Relaxed structures: F-43m YNiBi(110) on P21/c SrNb2O6(010)

3 cells of YNiBi(110) on 1 of SrNb2O6(010), with [1-1-2] along [100]; the film is strained by −1.1% and −2.4% in the plane and +1.3% along its normal. The learned potential PET-MAD placed the film on the substrate, for up to three pairs of terminations. DFT then relaxed up to 6 Å on each side of the interface, with the rest of the substrate held and the rest of the film rigid, and the same atoms of each slab alone.

The interface (30 Bi, 28 Nb, 30 Ni, 84 O, 14 Sr and 30 Y atoms), relaxed in r2SCAN+rVV10:
216
Lattice="7.6884 0 0 0.068 11.0025 0 0 0 56" pbc="T T F"
O 0.099 0.201 7.081
O 3.734 0.201 7.086
O 5.832 9.204 7.427
O 0.255 3.302 7.528
O 3.609 3.3 7.516
O 1.987 9.255 7.97
Nb 4.014 9.541 8.078
Nb 7.737 9.536 8.083
Nb 0.029 1.71 8.299
Nb 3.827 1.713 8.296
Sr 5.801 6.055 8.305
O 5.772 1.583 8.407
Sr 1.95 4.874 8.547
O 1.931 1.407 8.889
O 4.091 7.686 8.876
O 7.527 7.682 8.871
O 4.181 10.475 9.606
O 7.539 10.477 9.604
O 4.127 5.146 9.764
O 7.457 5.14 9.773
O 4.099 2.285 10.295
O 7.466 2.269 10.303
O 1.95 6.826 10.263
Nb 3.752 7.103 10.796
Nb 7.729 7.112 10.817
O 1.949 3.935 10.885
Sr 2.001 10.733 10.86
O 5.804 7.087 10.982
Sr 5.778 0.515 11.184
Nb 0.078 3.896 11.19
Nb 4.008 3.913 11.218
O 5.802 4.04 11.809
O 0.438 8.676 11.781
O 3.497 8.668 11.799
O 0.259 5.815 12.23
O 3.66 5.803 12.231
O 0.265 0.287 12.598
O 3.586 0.286 12.593
O 3.467 3.17 13.036
O 5.842 9.581 13.025
O 0.396 3.179 13.065
O 5.764 1.617 13.635
Sr 5.804 5.926 13.622
Nb 4.077 9.429 13.627
Nb 0.148 9.415 13.667
Nb 3.679 1.573 14.013
Nb 7.609 1.587 13.973
Sr 1.952 5.076 14.018
O 1.992 9.386 14.005
O 1.915 1.422 14.616
O 4.289 7.832 14.604
O 7.36 7.824 14.575
O 4.171 10.717 15.048
O 7.491 10.716 15.042
O 4.137 5.216 15.386
O 7.457 5.214 15.391
O 4.255 2.331 15.829
O 1.949 6.923 15.818
O 7.326 2.322 15.858
O 1.958 3.885 16.428
Nb 3.713 7.074 16.42
Sr 1.986 10.578 16.415
Nb 7.643 7.088 16.46
Sr 5.77 0.425 16.811
Nb 0.114 3.914 16.767
Nb 4.043 3.928 16.806
O 5.798 7.118 16.798
O 5.808 4.079 17.409
O 0.43 8.68 17.368
O 3.501 8.671 17.397
O 0.299 5.788 17.835
O 3.62 5.787 17.841
O 0.265 0.287 18.184
O 3.586 0.286 18.179
O 3.467 3.17 18.622
O 5.842 9.581 18.611
O 0.396 3.179 18.651
O 5.764 1.617 19.221
Sr 5.804 5.926 19.209
Nb 4.077 9.429 19.214
Nb 0.148 9.415 19.253
Nb 3.679 1.573 19.599
Nb 7.609 1.587 19.56
Sr 1.952 5.076 19.604
O 1.992 9.386 19.591
O 1.915 1.422 20.202
O 4.289 7.832 20.191
O 7.36 7.824 20.162
O 4.171 10.717 20.634
O 7.491 10.716 20.628
O 4.128 5.211 20.968
O 7.463 5.221 20.979
O 4.243 2.312 21.429
O 1.952 6.947 21.43
O 7.319 2.299 21.453
Nb 3.768 7.099 21.999
Nb 7.689 7.109 22.028
Sr 1.985 10.592 22.026
O 1.946 3.886 22.068
Sr 5.765 0.361 22.428
Nb 3.956 3.913 22.382
Nb 7.706 3.904 22.355
O 5.804 7.148 22.382
O 5.798 4.083 22.946
O 0.444 8.674 23.016
O 3.502 8.706 22.98
O 0.258 5.806 23.421
O 3.637 5.79 23.388
O 0.251 0.295 23.782
O 3.596 0.319 23.757
O 0.355 3.264 24.267
O 3.527 3.301 24.305
O 5.82 9.603 24.371
Sr 5.793 5.901 24.707
O 5.797 1.699 24.837
Nb 3.892 9.243 24.895
Nb 7.645 9.311 24.894
Sr 1.949 5.117 24.972
Nb 0.107 1.579 25.145
Nb 3.915 1.568 25.119
O 1.99 9.397 25.306
O 4.133 7.558 25.382
O 1.919 1.576 25.81
O 7.375 7.672 25.767
O 7.663 10.656 26.226
O 3.983 10.904 26.25
Y 1.961 10.786 27.327
Ni 4.588 0.807 27.825
Y 7.251 7.348 27.962
Bi 7.1 1.929 28.09
Y 4.591 3.654 28.188
Ni 7.16 4.606 28.208
Bi 2.079 5.469 28.167
Ni 2.202 8.134 28.343
Bi 4.668 9.077 28.302
Bi 3.257 1.706 30.248
Ni 0.751 0.871 30.287
Bi 0.798 9.189 30.329
Y 5.861 0.005 30.35
Y 0.759 3.634 30.412
Ni 3.371 4.491 30.426
Bi 5.922 5.53 30.401
Y 3.331 7.281 30.5
Ni 5.951 8.22 30.48
Y 2.095 10.966 32.647
Ni 4.596 0.871 32.669
Bi 7.178 1.782 32.67
Y 4.608 3.599 32.654
Ni 7.18 4.532 32.698
Bi 2.069 5.437 32.721
Y 7.223 7.301 32.699
Ni 2.084 8.232 32.721
Bi 4.679 9.141 32.712
Ni 0.758 0.874 34.982
Bi 3.327 1.792 34.98
Y 0.764 3.628 34.982
Ni 3.343 4.542 34.982
Bi 5.913 5.459 34.98
Y 3.349 7.295 34.982
Ni 5.929 8.209 34.982
Bi 0.81 9.127 34.98
Y 5.935 10.963 34.982
Ni 4.602 0.874 37.283
Bi 7.171 1.792 37.282
Y 4.608 3.628 37.283
Ni 7.187 4.542 37.283
Bi 2.068 5.459 37.282
Y 7.193 7.295 37.283
Ni 2.084 8.209 37.283
Bi 4.654 9.127 37.282
Y 2.091 10.963 37.283
Ni 0.758 0.874 39.585
Bi 3.327 1.792 39.583
Y 0.764 3.628 39.584
Ni 3.343 4.542 39.585
Bi 5.913 5.459 39.583
Y 3.349 7.295 39.584
Ni 5.929 8.209 39.585
Bi 0.81 9.127 39.583
Y 5.935 10.963 39.584
Ni 4.602 0.874 41.886
Bi 7.171 1.792 41.884
Y 4.608 3.628 41.886
Ni 7.187 4.542 41.886
Bi 2.068 5.459 41.884
Y 7.193 7.295 41.886
Ni 2.084 8.209 41.886
Bi 4.654 9.127 41.884
Y 2.091 10.963 41.886
Ni 0.758 0.874 44.187
Bi 3.327 1.792 44.185
Y 0.764 3.628 44.187
Ni 3.343 4.542 44.187
Bi 5.913 5.459 44.185
Y 3.349 7.295 44.187
Ni 5.929 8.209 44.187
Bi 0.81 9.127 44.185
Y 5.935 10.963 44.187
Ni 4.602 0.878 46.51
Bi 7.16 1.8 46.476
Y 4.609 3.629 46.506
Ni 7.188 4.545 46.51
Bi 2.057 5.467 46.476
Y 7.195 7.297 46.506
Ni 2.085 8.213 46.51
Bi 4.642 9.135 46.476
Y 2.092 10.964 46.506
Ni 0.82 0.833 48.595
Ni 3.406 4.5 48.595
Ni 5.991 8.168 48.595
Y 0.767 3.627 48.754
Y 3.352 7.295 48.754
Y 5.938 10.962 48.754
Bi 3.314 1.811 48.921
Bi 5.899 5.478 48.921
Bi 0.796 9.146 48.921

The strained slab of F-43m YNiBi(110) alone (30 Bi, 30 Ni and 30 Y atoms), relaxed in r2SCAN+rVV10:
90
Lattice="7.6884 0 0 0.068 11.0025 0 0 0 34.56" pbc="T T F"
Bi 7.215 1.774 6.758
Bi 2.112 5.441 6.758
Bi 4.698 9.108 6.758
Y 4.653 3.601 7.005
Y 7.238 7.269 7.005
Y 2.135 10.936 7.005
Ni 4.655 0.844 7.14
Ni 7.241 4.511 7.14
Ni 2.138 8.179 7.14
Ni 0.796 0.843 9.229
Bi 3.314 1.804 9.247
Y 0.758 3.631 9.205
Ni 3.382 4.51 9.229
Bi 5.899 5.472 9.247
Y 3.344 7.298 9.205
Ni 5.967 8.178 9.229
Bi 0.796 9.139 9.247
Y 5.929 10.966 9.205
Ni 4.603 0.874 11.539
Bi 7.183 1.786 11.522
Y 4.62 3.621 11.536
Ni 7.189 4.541 11.539
Bi 2.08 5.453 11.522
Y 7.205 7.288 11.536
Ni 2.086 8.209 11.539
Bi 4.666 9.121 11.522
Y 2.102 10.956 11.536
Ni 0.761 0.873 13.826
Bi 3.33 1.791 13.824
Y 0.767 3.626 13.826
Ni 3.346 4.54 13.826
Bi 5.916 5.458 13.824
Y 3.352 7.294 13.826
Ni 5.932 8.208 13.826
Bi 0.813 9.126 13.824
Y 5.938 10.961 13.826
Ni 4.605 0.873 16.127
Bi 7.174 1.791 16.125
Y 4.611 3.626 16.127
Ni 7.19 4.54 16.127
Bi 2.071 5.458 16.125
Y 7.196 7.294 16.127
Ni 2.087 8.208 16.127
Bi 4.657 9.126 16.125
Y 2.094 10.961 16.127
Ni 0.761 0.873 18.428
Bi 3.33 1.791 18.426
Y 0.767 3.626 18.428
Ni 3.346 4.54 18.428
Bi 5.916 5.458 18.426
Y 3.352 7.294 18.428
Ni 5.932 8.208 18.428
Bi 0.813 9.126 18.426
Y 5.938 10.961 18.428
Ni 4.605 0.873 20.729
Bi 7.174 1.791 20.727
Y 4.611 3.626 20.729
Ni 7.19 4.54 20.729
Bi 2.071 5.458 20.727
Y 7.196 7.294 20.729
Ni 2.087 8.208 20.729
Bi 4.657 9.126 20.727
Y 2.094 10.961 20.729
Ni 0.761 0.873 23.031
Bi 3.33 1.791 23.029
Y 0.767 3.626 23.03
Ni 3.346 4.54 23.031
Bi 5.916 5.458 23.029
Y 3.352 7.294 23.03
Ni 5.932 8.208 23.031
Bi 0.813 9.126 23.029
Y 5.938 10.961 23.03
Bi 7.163 1.799 25.32
Y 4.612 3.628 25.35
Bi 2.06 5.466 25.32
Y 7.198 7.296 25.35
Bi 4.645 9.134 25.32
Y 2.095 10.963 25.35
Ni 4.605 0.877 25.353
Ni 7.191 4.544 25.353
Ni 2.088 8.212 25.353
Ni 0.823 0.831 27.439
Ni 3.409 4.499 27.439
Ni 5.994 8.166 27.439
Y 0.77 3.626 27.598
Y 3.355 7.294 27.598
Y 5.941 10.961 27.598
Bi 3.317 1.81 27.764
Bi 5.902 5.477 27.764
Bi 0.799 9.145 27.764
